Relaxed point defects in Al2Si2O7 (C2/c)

Each is one defect in a periodic cell, named by the atoms that it adds and removes. Nearby atoms may have rearranged, and its site needn't be the most stable one. Unless it was free, the lattice is the bulk crystal's, which may come from another functional.

One interstitial Au atom (Al16AuO56Si16, charge +3), loosely relaxed in r2SCAN:
89
Lattice="-0.0106 -3.828 -8.7464 -6.9103 -7.656 0.0002 -10.3654 3.828 0.0003" pbc="T T T"
Al -4.734 -7.034 -8.603
Al -8.228 -3.262 -8.587
Al -11.675 -7.063 -8.478
O -5.894 -8.137 -7.974
O -6.531 -3.045 -7.951
O -12.877 -8.114 -7.804
O -10.002 -6.965 -7.79
O -16.62 -6.92 -7.801
O -2.378 -4.455 -7.82
O -9.26 -4.437 -7.845
O -13.442 -3.136 -7.844
O -5.407 -5.547 -7.582
O -8.908 -1.791 -7.609
O -9.083 -9.331 -7.514
O -12.221 -5.516 -7.519
Si -16.039 -5.551 -7.032
Si -5.975 -1.819 -6.991
Si -9.272 -5.757 -6.943
Si -12.739 -2.004 -6.915
O -14.571 -5.94 -6.572
Au -0.86 -3.34 -6.576
O -11.217 -2.424 -6.56
O -7.767 -6.199 -6.524
O -4.502 -2.274 -6.54
Si -6.255 -5.718 -6.164
Si -9.691 -2.02 -6.187
Si -13.074 -5.6 -6.114
Si -3.037 -1.794 -6.135
O -6.589 -9.292 -5.678
O -6.815 -1.714 -5.574
O -10.154 -5.595 -5.54
O -3.182 -5.571 -5.526
O -5.529 -6.923 -5.294
O -6.227 -4.36 -5.333
O -9.019 -3.185 -5.278
O -2.351 -3.105 -5.347
O -9.631 -0.651 -5.293
O -12.561 -6.88 -5.196
O -13.029 -4.284 -5.224
O -9.815 -8.226 -5.149
Al -7.335 -3.281 -4.568
Al -10.875 -7.022 -4.536
Al -14.233 -3.214 -4.542
Al -6.449 -8.228 -4.244
Al -9.883 -4.443 -4.17
Al -6.548 -0.546 -4.21
Al -2.927 -4.385 -4.144
Al -9.812 0.05 -3.682
O -8.209 -4.567 -3.493
O -15.104 -4.545 -3.507
O -11.595 -0.767 -3.484
O -7.913 0.525 -3.523
O -7.482 -7.134 -3.373
O -3.875 -3.147 -3.359
O -4.882 -0.637 -3.405
O -10.938 -3.344 -3.337
O -10.576 -5.907 -3.155
O -14.039 -2.013 -3.181
O -7.169 -2.046 -3.221
O -10.488 1.684 -3.21
Si -14.535 -5.769 -2.596
Si -7.532 -5.75 -2.577
Si -4.078 -1.805 -2.577
Si -11.057 -1.997 -2.546
O -9.508 -1.275 -2.352
O -12.983 -5.671 -2.16
O -6.066 -5.212 -2.149
O -2.556 -1.215 -2.053
Si -11.419 -5.76 -1.76
Si -4.565 -5.719 -1.786
Si -8 -1.88 -1.816
Si -11.382 1.888 -1.842
O -8.535 -5.929 -1.235
O -4.901 -1.985 -1.171
O -8.509 1.736 -1.224
O -11.832 -2.077 -1.128
O -14.954 -3.292 -1.025
O -8.199 -3.21 -1.013
O -7.27 -0.674 -0.971
O -11.516 0.544 -1.035
O -10.851 -4.541 -0.851
O -3.837 -4.545 -0.888
O -0.469 -0.716 -0.908
O -4.198 0.538 -0.832
Al -2.264 0.121 -0.694
Al -9.126 -4.419 -0.172
Al -12.532 -0.588 -0.183
Al -5.598 -0.525 -0.173
Al -9.139 3.267 -0.229

One interstitial Au atom (Al16AuO56Si16, charge +1), loosely relaxed in r2SCAN:
89
Lattice="-0.0106 -3.828 -8.7464 -6.9103 -7.656 0.0002 -10.3654 3.828 0.0003" pbc="T T T"
Al -8.194 -10.911 -8.57
Al -11.74 -7.086 -8.55
Al -4.525 -7.004 -8.528
Al -8.241 -3.259 -8.537
O -16.874 -6.915 -7.856
O -9.33 -4.438 -7.854
O -12.773 -8.269 -7.807
O -10.04 -6.988 -7.807
O -2.285 -4.439 -7.798
O -6.572 -3.167 -7.799
O -13.298 -3.127 -7.814
O -8.974 -9.47 -7.608
O -5.428 -8.311 -7.621
O -12.397 -5.621 -7.579
O -8.898 -1.759 -7.573
O -5.368 -5.586 -7.535
Si -9.309 -5.758 -6.964
Si -12.66 -1.922 -6.904
Si -5.852 -1.947 -6.948
Si -16.096 -5.896 -6.846
O -7.774 -6.152 -6.556
O -4.358 -2.438 -6.555
O -11.198 -2.434 -6.466
O -14.653 -6.447 -6.43
Si -2.864 -1.95 -6.164
Si -13.185 -5.8 -6.139
Si -6.259 -5.714 -6.13
Si -9.705 -1.913 -6.137
O -6.686 -9.429 -5.555
O -10.121 -5.59 -5.539
O -3.221 -5.608 -5.545
O -6.677 -1.764 -5.531
O -9.743 -8.262 -5.316
O -12.431 -6.963 -5.268
O -5.601 -6.943 -5.265
O -13.263 -4.443 -5.324
O -6.23 -4.388 -5.265
O -8.99 -3.119 -5.281
O -2.138 -3.143 -5.301
O -9.746 -0.546 -5.322
Al -10.77 -7.085 -4.55
Al -14.286 -3.266 -4.557
Al -7.331 -3.253 -4.55
Al -10.847 0.564 -4.549
Al -6.5 -8.227 -4.194
Al -9.908 -4.387 -4.182
Al -3.06 -4.393 -4.192
Al -6.437 -0.559 -4.194
O -7.599 -7.091 -3.478
O -15.206 -4.533 -3.462
O -8.227 -4.537 -3.479
O -11.765 -0.688 -3.475
O -10.926 -3.206 -3.415
O -4.087 -3.218 -3.425
O -4.78 -0.682 -3.443
O -7.532 0.553 -3.417
O -10.612 -5.87 -3.196
O -14.072 -2.062 -3.202
O -7.146 -2.048 -3.19
O -10.609 1.769 -3.212
Si -7.569 -5.766 -2.612
Si -14.488 -5.736 -2.603
Si -4.055 -1.873 -2.578
Si -11.008 -1.848 -2.603
O -12.998 -5.207 -2.275
O -9.543 -1.191 -2.317
O -6.054 -5.33 -2.185
O -2.562 -1.386 -2.187
Si -8.102 -1.749 -1.901
Si -11.537 -5.725 -1.836
Si -4.519 -5.722 -1.777
Si -1.067 -1.876 -1.794
O -8.461 -5.894 -1.208
O -11.794 -2.028 -1.162
O -8.386 1.764 -1.168
O -8.413 -3.162 -1.13
O -4.856 -2.01 -1.134
O -10.895 -4.524 -0.924
O -3.788 -4.492 -0.935
O -14.862 -3.214 -0.885
O -7.323 -0.737 -0.885
O -0.347 -0.656 -0.943
O -11.421 0.619 -0.933
O -4.641 0.618 -0.947
Al -9.301 -4.476 -0.214
Al -15.954 -4.391 -0.204
Al -12.453 -0.564 -0.191
Al -5.637 -0.568 -0.172
Au -6.912 -3.821 -0.004

One interstitial Au atom (Al16AuO56Si16, charge -1), loosely relaxed in r2SCAN:
89
Lattice="-0.0106 -3.828 -8.7464 -6.9103 -7.656 0.0002 -10.3654 3.828 0.0003" pbc="T T T"
Al -11.856 -7.134 -8.675
Al -8.284 -3.349 -8.581
Al -1.323 -3.289 -8.59
Al -4.681 -7.067 -8.496
O -12.987 -8.247 -7.947
O -10.278 -7.013 -7.888
O -16.91 -6.942 -7.889
O -9.4 -4.483 -7.885
O -6.598 -3.155 -7.912
O -2.293 -4.491 -7.791
O -13.393 -3.183 -7.841
O -5.68 -8.267 -7.678
O -8.991 -9.507 -7.638
O -12.472 -5.649 -7.641
O -8.89 -1.801 -7.594
O -5.22 -5.475 -7.475
Au -7.51 -7.091 -7.168
Si -9.367 -5.87 -7.063
Si -5.945 -1.906 -7.069
Si -12.664 -2.014 -6.954
Si -16.176 -5.861 -6.916
O -4.412 -2.272 -6.759
O -11.179 -2.553 -6.652
O -14.72 -6.407 -6.514
Si -13.221 -5.868 -6.195
Si -2.924 -1.95 -6.231
Si -9.766 -1.933 -6.19
Si -5.707 -5.315 -5.866
O -7.18 -4.694 -5.783
O -6.703 -9.431 -5.56
O -10.131 -5.635 -5.585
O -6.71 -1.847 -5.605
O -13.406 -1.957 -5.508
O -12.475 -7.079 -5.36
O -2.259 -3.164 -5.367
O -9.885 -0.539 -5.437
O -9.777 -8.304 -5.319
O -13.232 -4.569 -5.29
O -5.49 -6.848 -5.209
O -9.112 -3.058 -5.221
O -4.938 -4.234 -4.957
Al -7.399 -3.351 -4.657
Al -10.816 -7.12 -4.609
Al -10.974 0.549 -4.594
Al -14.187 -3.339 -4.51
Al -3.268 -4.384 -4.267
Al -6.502 -8.19 -4.227
Al -9.955 -4.415 -4.223
Al -6.466 -0.67 -4.215
O -11.8 -0.744 -3.576
O -15.218 -4.609 -3.495
O -8.293 -4.549 -3.472
O -4.806 -0.764 -3.476
O -7.526 0.508 -3.479
O -7.534 -7.054 -3.438
O -11.049 -3.292 -3.443
O -10.667 -5.925 -3.25
O -7.178 -2.122 -3.262
O -10.762 1.798 -3.265
O -14.096 -2.106 -3.17
O -3.674 -3.174 -3.083
Si -11.07 -1.889 -2.684
Si -14.51 -5.808 -2.627
Si -7.589 -5.721 -2.576
Si -4.027 -1.798 -2.455
O -13.029 -5.261 -2.264
O -9.568 -1.334 -2.347
O -6.093 -5.227 -2.152
O -2.614 -1.113 -2.017
Si -11.543 -5.772 -1.86
Si -8.109 -1.908 -1.908
Si -4.591 -5.74 -1.786
Si -1.166 -1.837 -1.818
O -8.454 -5.909 -1.188
O -11.893 -2.048 -1.246
O -8.437 1.687 -1.209
O -8.299 -3.277 -1.147
O -4.96 -2.061 -1.101
O -14.955 -3.28 -0.97
O -4.681 0.539 -1.02
O -11.58 0.617 -1.024
O -10.882 -4.594 -0.95
O -7.36 -0.797 -0.934
O -0.359 -0.711 -0.928
O -3.906 -4.58 -0.848
Al -12.559 -0.593 -0.25
Al -9.222 -4.404 -0.197
Al -5.685 -0.602 -0.174
Al -9.073 3.21 -0.216

One interstitial Au atom (Al16AuO56Si16, charge -3), loosely relaxed in r2SCAN:
89
Lattice="-0.0106 -3.828 -8.7464 -6.9103 -7.656 0.0002 -10.3654 3.828 0.0003" pbc="T T T"
Al -8.155 -10.872 -8.555
Al -11.814 -7.086 -8.612
Al -8.288 -3.364 -8.59
Al -4.778 -7.21 -8.36
O -12.952 -8.262 -7.99
O -13.356 -3.024 -8.028
O -10.213 -7.025 -7.86
O -16.826 -6.877 -7.915
O -9.313 -4.546 -7.864
O -6.604 -3.155 -7.936
O -2.181 -4.413 -7.719
O -9.014 -9.491 -7.636
O -12.532 -5.64 -7.65
O -8.93 -1.827 -7.597
Au -7.182 -7.428 -7.526
O -5.196 -5.419 -7.426
Si -5.949 -1.907 -7.096
Si -9.141 -5.958 -7.043
O -14.823 -4.62 -6.988
Si -12.664 -1.99 -6.995
Si -16.086 -5.726 -6.909
O -4.426 -2.303 -6.767
O -11.215 -2.632 -6.663
O -14.816 -6.761 -6.345
Si -13.464 -5.79 -6.249
Si -9.813 -1.975 -6.201
Si -2.948 -1.94 -6.237
Si -5.752 -5.322 -5.865
O -7.236 -4.729 -5.821
O -3.089 -5.785 -5.559
O -10.019 -5.67 -5.581
O -6.708 -1.864 -5.635
O -6.684 -9.452 -5.518
O -12.515 -7.05 -5.406
O -10.019 -0.607 -5.441
O -9.817 -8.294 -5.333
O -2.303 -3.14 -5.341
O -5.556 -6.814 -5.151
O -9.111 -3.07 -5.237
O -13.165 -4.634 -5.132
O -5.031 -4.229 -4.924
Al -10.873 -7.073 -4.676
Al -7.385 -3.359 -4.689
Al -14.212 -3.362 -4.553
Al -10.999 0.563 -4.603
Al -3.316 -4.379 -4.268
Al -6.473 -0.612 -4.291
Al -6.527 -8.204 -4.217
Al -9.95 -4.427 -4.244
O -11.85 -0.731 -3.567
O -15.246 -4.609 -3.487
O -8.276 -4.561 -3.497
O -4.825 -0.76 -3.477
O -7.596 -7.087 -3.436
O -10.985 -3.258 -3.431
O -7.516 0.511 -3.439
O -10.697 -5.909 -3.265
O -7.209 -2.096 -3.318
O -10.78 1.798 -3.251
O -14.096 -2.119 -3.201
O -3.73 -3.179 -3.071
Si -11.066 -1.852 -2.684
Si -14.513 -5.793 -2.615
Si -7.6 -5.739 -2.597
Si -4.065 -1.798 -2.427
O -9.582 -1.214 -2.4
O -6.092 -5.286 -2.203
O -13.04 -5.246 -2.229
Si -8.138 -1.848 -1.971
O -2.623 -1.15 -1.992
Si -11.55 -5.762 -1.854
Si -4.588 -5.767 -1.812
Si -1.162 -1.838 -1.794
O -8.445 -3.219 -1.263
O -8.444 -5.891 -1.193
O -11.866 -2.038 -1.235
O -8.442 1.692 -1.198
O -4.966 -2.078 -1.066
O -14.937 -3.318 -1.018
O -7.358 -0.795 -0.96
O -4.689 0.541 -1.02
O -11.519 0.588 -1.044
O -10.879 -4.592 -0.945
O -3.939 -4.619 -0.851
O -0.351 -0.697 -0.915
Al -12.581 -0.57 -0.257
Al -9.214 -4.379 -0.218
Al -5.676 -0.638 -0.177
Al -9.061 3.234 -0.179

One interstitial Au atom (Al16AuO56Si16, charge -2, atomic moments summing to 0.5 μB), loosely relaxed in r2SCAN:
89
Lattice="-0.0106 -3.828 -8.7464 -6.9103 -7.656 0.0002 -10.3654 3.828 0.0003" pbc="T T T"
Al -8.188 -10.897 -8.561
Al -11.828 -7.114 -8.641
Al -8.294 -3.355 -8.581
Al -4.805 -7.146 -8.488
O -12.978 -8.245 -7.954
O -16.848 -6.91 -7.884
O -9.379 -4.497 -7.859
O -13.424 -3.118 -7.931
O -6.608 -3.146 -7.922
O -10.264 -7.014 -7.819
O -2.234 -4.458 -7.769
O -8.984 -9.493 -7.628
Au -7.324 -7.07 -7.63
O -12.564 -5.664 -7.645
O -8.93 -1.816 -7.597
O -5.191 -5.396 -7.429
O -5.11 -8.441 -7.325
Si -5.94 -1.905 -7.081
Si -9.256 -5.897 -7.038
Si -12.699 -2.01 -6.988
Si -16.067 -5.972 -6.787
O -4.409 -2.259 -6.745
O -11.229 -2.6 -6.643
O -14.701 -6.714 -6.295
Si -13.266 -5.926 -6.178
Si -9.815 -1.963 -6.199
Si -2.916 -1.933 -6.23
Si -5.757 -5.31 -5.864
O -7.243 -4.713 -5.836
O -10.054 -5.642 -5.554
O -6.696 -1.848 -5.616
O -6.718 -9.476 -5.531
O -3.108 -5.776 -5.548
O -9.977 -0.563 -5.466
O -12.409 -7.075 -5.353
O -2.298 -3.167 -5.361
O -9.728 -8.296 -5.308
O -13.287 -4.603 -5.296
O -5.569 -6.823 -5.178
O -9.109 -3.047 -5.219
O -5.047 -4.22 -4.903
Al -7.374 -3.357 -4.68
Al -10.768 -7.106 -4.595
Al -14.243 -3.349 -4.56
Al -11.02 0.539 -4.579
Al -3.318 -4.383 -4.272
Al -6.54 -8.204 -4.233
Al -9.927 -4.406 -4.204
Al -6.435 -0.656 -4.234
O -11.862 -0.755 -3.581
O -15.248 -4.617 -3.505
O -8.249 -4.563 -3.502
O -4.779 -0.757 -3.48
O -7.592 -7.088 -3.43
O -10.999 -3.265 -3.414
O -7.461 0.524 -3.447
O -7.196 -2.095 -3.29
O -10.66 -5.9 -3.227
O -14.112 -2.129 -3.204
O -10.783 1.787 -3.249
O -3.684 -3.159 -3.093
Si -11.065 -1.848 -2.68
Si -14.497 -5.782 -2.621
Si -7.592 -5.741 -2.587
O -9.593 -1.15 -2.456
Si -4.02 -1.788 -2.44
O -13.027 -5.201 -2.264
O -6.09 -5.278 -2.185
Si -8.179 -1.828 -1.982
O -2.606 -1.106 -2
Si -4.588 -5.767 -1.809
Si -11.553 -5.744 -1.842
Si -1.163 -1.829 -1.794
O -8.613 -3.193 -1.342
O -8.434 -5.882 -1.181
O -11.851 -2.023 -1.221
O -8.426 1.696 -1.205
O -4.936 -2.034 -1.093
O -14.935 -3.304 -0.992
O -7.389 -0.793 -0.956
O -11.569 0.617 -1.013
O -4.728 0.552 -1.034
O -10.891 -4.601 -0.898
O -3.923 -4.588 -0.903
O -0.346 -0.692 -0.918
Al -9.195 -4.361 -0.192
Al -12.603 -0.572 -0.247
Al -5.697 -0.623 -0.179
Al -9.061 3.215 -0.209

One interstitial Au atom (Al16AuO56Si16, atomic moments summing to 0.8 μB), loosely relaxed in r2SCAN:
89
Lattice="-0.0106 -3.828 -8.7464 -6.9103 -7.656 0.0002 -10.3654 3.828 0.0003" pbc="T T T"
Al -8.176 -10.848 -8.554
Al -11.728 -7.056 -8.556
Al -8.252 -3.231 -8.554
Al -4.629 -7.039 -8.536
Au -6.971 -7.834 -8.196
O -9.365 -4.379 -7.864
O -13.33 -3.035 -7.906
O -12.762 -8.256 -7.834
O -16.839 -6.899 -7.828
O -10.051 -6.921 -7.799
O -2.255 -4.375 -7.769
O -6.588 -3.14 -7.803
O -9.019 -9.437 -7.616
O -12.465 -5.607 -7.598
O -8.913 -1.735 -7.578
O -5.392 -5.544 -7.523
O -4.961 -8.403 -7.386
Si -9.344 -5.686 -6.958
Si -5.864 -1.921 -6.955
Si -12.675 -1.897 -6.944
Si -16.005 -5.921 -6.793
O -7.81 -6.015 -6.495
O -11.221 -2.454 -6.508
O -4.377 -2.405 -6.528
O -14.639 -6.656 -6.312
Si -9.739 -1.91 -6.154
Si -2.879 -1.913 -6.164
Si -13.233 -5.823 -6.147
Si -6.266 -5.641 -6.111
O -3.218 -5.593 -5.565
O -6.628 -9.434 -5.513
O -10.158 -5.54 -5.533
O -6.695 -1.724 -5.548
O -9.735 -8.219 -5.318
O -12.404 -6.948 -5.281
O -13.308 -4.463 -5.326
O -6.198 -4.314 -5.25
O -9.002 -3.1 -5.297
O -2.149 -3.098 -5.294
O -9.816 -0.567 -5.312
O -5.638 -6.885 -5.244
Al -14.305 -3.244 -4.591
Al -7.342 -3.207 -4.553
Al -10.771 -7.052 -4.542
Al -10.859 0.591 -4.538
Al -6.506 -8.195 -4.175
Al -3.074 -4.369 -4.204
Al -9.917 -4.35 -4.174
Al -6.444 -0.518 -4.21
O -15.21 -4.491 -3.454
O -8.23 -4.518 -3.512
O -11.791 -0.651 -3.465
O -7.594 -7.059 -3.443
O -10.92 -3.153 -3.415
O -4.091 -3.183 -3.437
O -4.782 -0.656 -3.444
O -7.496 0.62 -3.413
O -10.618 -5.835 -3.186
O -14.106 -2.035 -3.231
O -7.167 -1.985 -3.218
O -10.64 1.809 -3.203
Si -14.469 -5.679 -2.595
Si -7.573 -5.714 -2.6
Si -4.082 -1.854 -2.564
Si -10.998 -1.793 -2.597
O -9.545 -1.1 -2.34
O -6.071 -5.251 -2.176
O -12.985 -5.144 -2.244
O -2.59 -1.365 -2.152
Si -8.121 -1.735 -1.905
Si -11.526 -5.689 -1.81
Si -4.547 -5.684 -1.801
Si -1.087 -1.844 -1.777
O -8.46 -5.866 -1.208
O -8.454 -3.129 -1.225
O -11.79 -1.991 -1.161
O -8.381 1.809 -1.169
O -4.915 -2.004 -1.143
O -3.806 -4.46 -0.981
O -10.865 -4.496 -0.909
O -14.887 -3.18 -0.913
O -7.347 -0.704 -0.889
O -0.355 -0.629 -0.925
O -11.423 0.637 -0.939
O -4.664 0.638 -0.944
Al -15.958 -4.358 -0.2
Al -9.226 -4.373 -0.249
Al -5.664 -0.561 -0.184
Al -12.5 -0.524 -0.201

One interstitial Au atom (Al16AuO56Si16, charge +2, atomic moments summing to 0.9 μB), loosely relaxed in r2SCAN:
89
Lattice="-0.0106 -3.828 -8.7464 -6.9103 -7.656 0.0002 -10.3654 3.828 0.0003" pbc="T T T"
Au -6.919 -7.654 -8.743
Al -8.203 -10.917 -8.556
Al -11.782 -7.092 -8.564
Al -4.466 -6.989 -8.527
Al -8.234 -3.253 -8.533
O -16.875 -6.902 -7.86
O -12.815 -8.265 -7.816
O -10.077 -7.008 -7.818
O -9.295 -4.453 -7.837
O -2.307 -4.426 -7.781
O -6.556 -3.172 -7.81
O -13.261 -3.125 -7.8
O -5.421 -8.319 -7.656
O -8.949 -9.441 -7.598
O -12.381 -5.616 -7.574
O -5.347 -5.604 -7.56
O -8.895 -1.756 -7.571
Si -9.304 -5.801 -7.003
Si -5.852 -1.942 -6.959
Si -12.654 -1.908 -6.885
O -7.716 -6.335 -6.791
Si -16.093 -5.907 -6.833
O -4.349 -2.407 -6.567
O -11.193 -2.412 -6.451
O -14.639 -6.424 -6.427
Si -6.252 -5.775 -6.179
Si -2.854 -1.941 -6.157
Si -13.166 -5.789 -6.132
Si -9.702 -1.892 -6.132
O -6.691 -9.415 -5.559
O -10.007 -5.626 -5.532
O -3.227 -5.61 -5.531
O -6.662 -1.782 -5.528
O -9.703 -8.264 -5.292
O -12.411 -6.96 -5.272
O -5.587 -6.979 -5.305
O -6.375 -4.466 -5.317
O -13.234 -4.434 -5.315
O -9.005 -3.099 -5.266
O -2.143 -3.144 -5.301
O -9.738 -0.518 -5.328
Al -14.282 -3.273 -4.554
Al -7.35 -3.245 -4.558
Al -10.754 -7.096 -4.547
Al -10.856 0.568 -4.544
Al -6.479 -8.233 -4.184
Al -9.914 -4.377 -4.188
Al -3.077 -4.382 -4.195
Al -6.428 -0.562 -4.199
O -15.19 -4.55 -3.475
O -11.784 -0.69 -3.47
O -7.454 -7.011 -3.424
O -8.243 -4.498 -3.437
O -10.961 -3.215 -3.428
O -4.127 -3.215 -3.45
O -4.776 -0.678 -3.441
O -7.547 0.523 -3.415
O -10.603 -5.868 -3.211
O -7.138 -2.062 -3.183
O -14.188 -2.024 -3.211
O -10.622 1.788 -3.215
Si -14.493 -5.758 -2.611
Si -7.578 -5.702 -2.563
Si -11.03 -1.861 -2.61
Si -4.066 -1.881 -2.585
O -13.002 -5.238 -2.291
O -9.556 -1.226 -2.315
O -2.57 -1.415 -2.175
O -6.113 -5.142 -1.951
Si -11.541 -5.741 -1.857
Si -8.102 -1.743 -1.91
Si -1.067 -1.88 -1.784
Si -4.525 -5.678 -1.74
O -8.482 -5.874 -1.182
O -11.814 -2.033 -1.168
O -8.389 1.762 -1.172
O -8.408 -3.159 -1.086
O -4.881 -2.038 -1.143
O -4.612 0.604 -0.961
O -10.933 -4.525 -0.942
O -3.752 -4.47 -0.924
O -14.899 -3.197 -0.905
O -7.32 -0.748 -0.882
O -0.364 -0.65 -0.933
O -11.38 0.615 -0.926
Al -9.363 -4.49 -0.215
Al -15.961 -4.397 -0.21
Al -12.413 -0.557 -0.178
Al -5.627 -0.561 -0.187

One interstitial Au atom (Al16AuO56Si16, charge +4, atomic moments summing to 0.9 μB), loosely relaxed in r2SCAN:
89
Lattice="-0.0106 -3.828 -8.7464 -6.9103 -7.656 0.0002 -10.3654 3.828 0.0003" pbc="T T T"
Al -4.781 -7.118 -8.594
Al -11.627 -7.025 -8.625
Al -1.315 -3.255 -8.471
O -12.782 -8.124 -7.984
O -3.08 -6.883 -7.959
O -9.962 -6.917 -7.896
O -6.272 -3.061 -7.852
O -5.806 -8.287 -7.825
O -16.911 -7.02 -7.757
O -9.178 -4.413 -7.759
O -2.542 -4.285 -7.807
O -12.312 -5.557 -7.585
O -5.463 -5.627 -7.625
O -8.761 -9.346 -7.526
O -9.004 -1.677 -7.412
Si -5.623 -1.724 -7.086
Si -2.54 -5.648 -7.001
Si -16.185 -5.783 -6.929
Si -9.274 -5.846 -6.897
O -7.767 -6.294 -6.562
Au -7.771 -3.251 -6.589
O -11.407 -2.246 -6.571
O -4.196 -2.15 -6.572
O -14.678 -6.237 -6.528
Si -6.254 -5.869 -6.217
Si -13.17 -5.742 -6.175
Si -9.984 -1.772 -6.067
Si -2.697 -1.78 -6.122
O -6.607 -1.67 -5.741
O -3.363 -5.553 -5.575
O -6.695 -9.421 -5.525
O -10.106 -5.564 -5.532
O -6.309 -4.428 -5.39
O -9.592 -8.101 -5.266
O -12.453 -6.967 -5.308
O -13.148 -4.387 -5.338
O -9.255 -3.075 -5.314
O -5.578 -6.964 -5.235
O -2.197 -3.048 -5.186
O -9.807 -0.55 -5.103
Al -14.24 -3.297 -4.562
Al -10.789 -7.057 -4.544
Al -10.885 0.649 -4.513
Al -6.429 -8.273 -4.154
Al -3.087 -4.391 -4.212
Al -6.456 -0.588 -4.242
Al -9.843 -4.408 -4.134
Al -6.366 -3.813 -3.694
O -15.121 -4.579 -3.484
O -8.143 -4.621 -3.488
O -4.479 -3.333 -3.547
O -4.739 -0.746 -3.518
O -10.803 -3.153 -3.394
O -11.793 -0.639 -3.401
O -7.477 0.51 -3.362
O -7.523 -7.209 -3.33
O -7.042 -2.168 -3.252
O -10.601 -5.855 -3.187
O -14.058 -2.069 -3.216
O -10.555 1.735 -3.13
Si -14.441 -5.76 -2.566
Si -4.173 -1.974 -2.606
Si -11.001 -1.821 -2.588
Si -7.614 -5.856 -2.548
O -6.052 -5.148 -2.398
O -2.616 -1.899 -2.167
O -12.98 -5.214 -2.133
O -9.467 -1.261 -2.044
Si -7.915 -1.977 -1.865
Si -11.476 -5.724 -1.784
Si -4.543 -5.736 -1.824
Si -11.415 1.867 -1.747
O -5.06 -2.116 -1.233
O -11.83 -1.998 -1.191
O -8.525 1.701 -1.202
O -8.367 -5.93 -1.121
O -8.015 -3.321 -1.058
O -3.831 -4.522 -0.974
O -15.126 -3.228 -1.006
O -4.594 0.536 -1.013
O -10.731 -4.548 -0.898
O -7.387 -0.745 -0.931
O -0.484 -0.754 -0.815
O -11.09 0.503 -0.819
Al -9.164 0.073 -0.723
Al -5.69 -0.585 -0.257
Al -9.055 -4.424 -0.198
Al -12.52 -0.541 -0.175
Al -9.119 3.21 -0.165

One interstitial Cu atom (Al16CuO56Si16, charge +1), loosely relaxed in r2SCAN:
89
Lattice="-0.0106 -3.828 -8.7464 -6.9103 -7.656 0.0002 -10.3654 3.828 0.0003" pbc="T T T"
Cu -6.972 -7.57 -8.585
Al -8.2 -10.904 -8.54
Al -11.74 -7.086 -8.533
Al -4.567 -7.033 -8.525
Al -8.232 -3.253 -8.521
O -12.779 -8.261 -7.791
O -10.052 -6.987 -7.795
O -16.886 -6.924 -7.826
O -9.294 -4.442 -7.815
O -2.314 -4.42 -7.778
O -6.558 -3.157 -7.791
O -13.335 -3.121 -7.798
O -5.557 -8.284 -7.68
O -8.933 -9.431 -7.569
O -12.377 -5.608 -7.555
O -8.898 -1.76 -7.552
O -5.407 -5.609 -7.545
Si -9.303 -5.778 -6.952
Si -16.123 -5.851 -6.858
Si -12.682 -1.914 -6.896
Si -5.845 -1.94 -6.933
O -7.765 -6.264 -6.621
O -14.663 -6.375 -6.458
O -11.211 -2.423 -6.477
O -4.344 -2.418 -6.547
Si -13.185 -5.782 -6.124
Si -6.28 -5.753 -6.134
Si -9.719 -1.911 -6.123
Si -2.851 -1.937 -6.139
O -6.68 -9.421 -5.529
O -10.091 -5.602 -5.516
O -3.223 -5.6 -5.522
O -6.669 -1.773 -5.51
O -9.738 -8.257 -5.277
O -12.445 -6.96 -5.256
O -5.59 -6.959 -5.265
O -13.244 -4.432 -5.293
O -6.313 -4.427 -5.275
O -9.011 -3.116 -5.259
O -2.132 -3.136 -5.278
O -9.751 -0.555 -5.292
Al -10.784 -7.086 -4.531
Al -14.282 -3.26 -4.537
Al -7.351 -3.249 -4.533
Al -10.838 0.572 -4.53
Al -6.491 -8.22 -4.162
Al -9.922 -4.385 -4.163
Al -3.052 -4.388 -4.169
Al -6.453 -0.56 -4.17
O -7.534 -7.039 -3.428
O -15.196 -4.527 -3.44
O -8.252 -4.505 -3.427
O -10.97 -3.217 -3.412
O -4.097 -3.215 -3.425
O -11.755 -0.685 -3.444
O -4.794 -0.679 -3.422
O -7.548 0.567 -3.417
O -10.617 -5.873 -3.181
O -7.152 -2.054 -3.166
O -14.107 -2.044 -3.185
O -10.623 1.784 -3.189
Si -14.488 -5.736 -2.581
Si -7.554 -5.713 -2.561
Si -11.018 -1.868 -2.579
Si -4.076 -1.88 -2.562
O -12.995 -5.231 -2.227
O -2.583 -1.401 -2.153
O -9.535 -1.29 -2.246
O -6.069 -5.218 -2.087
Si -11.523 -5.733 -1.808
Si -4.541 -5.7 -1.752
Si -1.081 -1.877 -1.766
Si -8.073 -1.803 -1.836
O -8.439 -5.87 -1.161
O -8.398 1.768 -1.151
O -11.823 -2.038 -1.146
O -4.903 -2.04 -1.131
O -8.264 -3.185 -0.989
O -10.871 -4.522 -0.911
O -3.786 -4.493 -0.908
O -14.901 -3.208 -0.887
O -7.314 -0.719 -0.876
O -0.368 -0.658 -0.911
O -11.422 0.615 -0.907
O -4.608 0.604 -0.924
Al -9.271 -4.458 -0.197
Al -12.463 -0.561 -0.168
Al -5.634 -0.566 -0.162
Al -9.059 3.265 -0.182
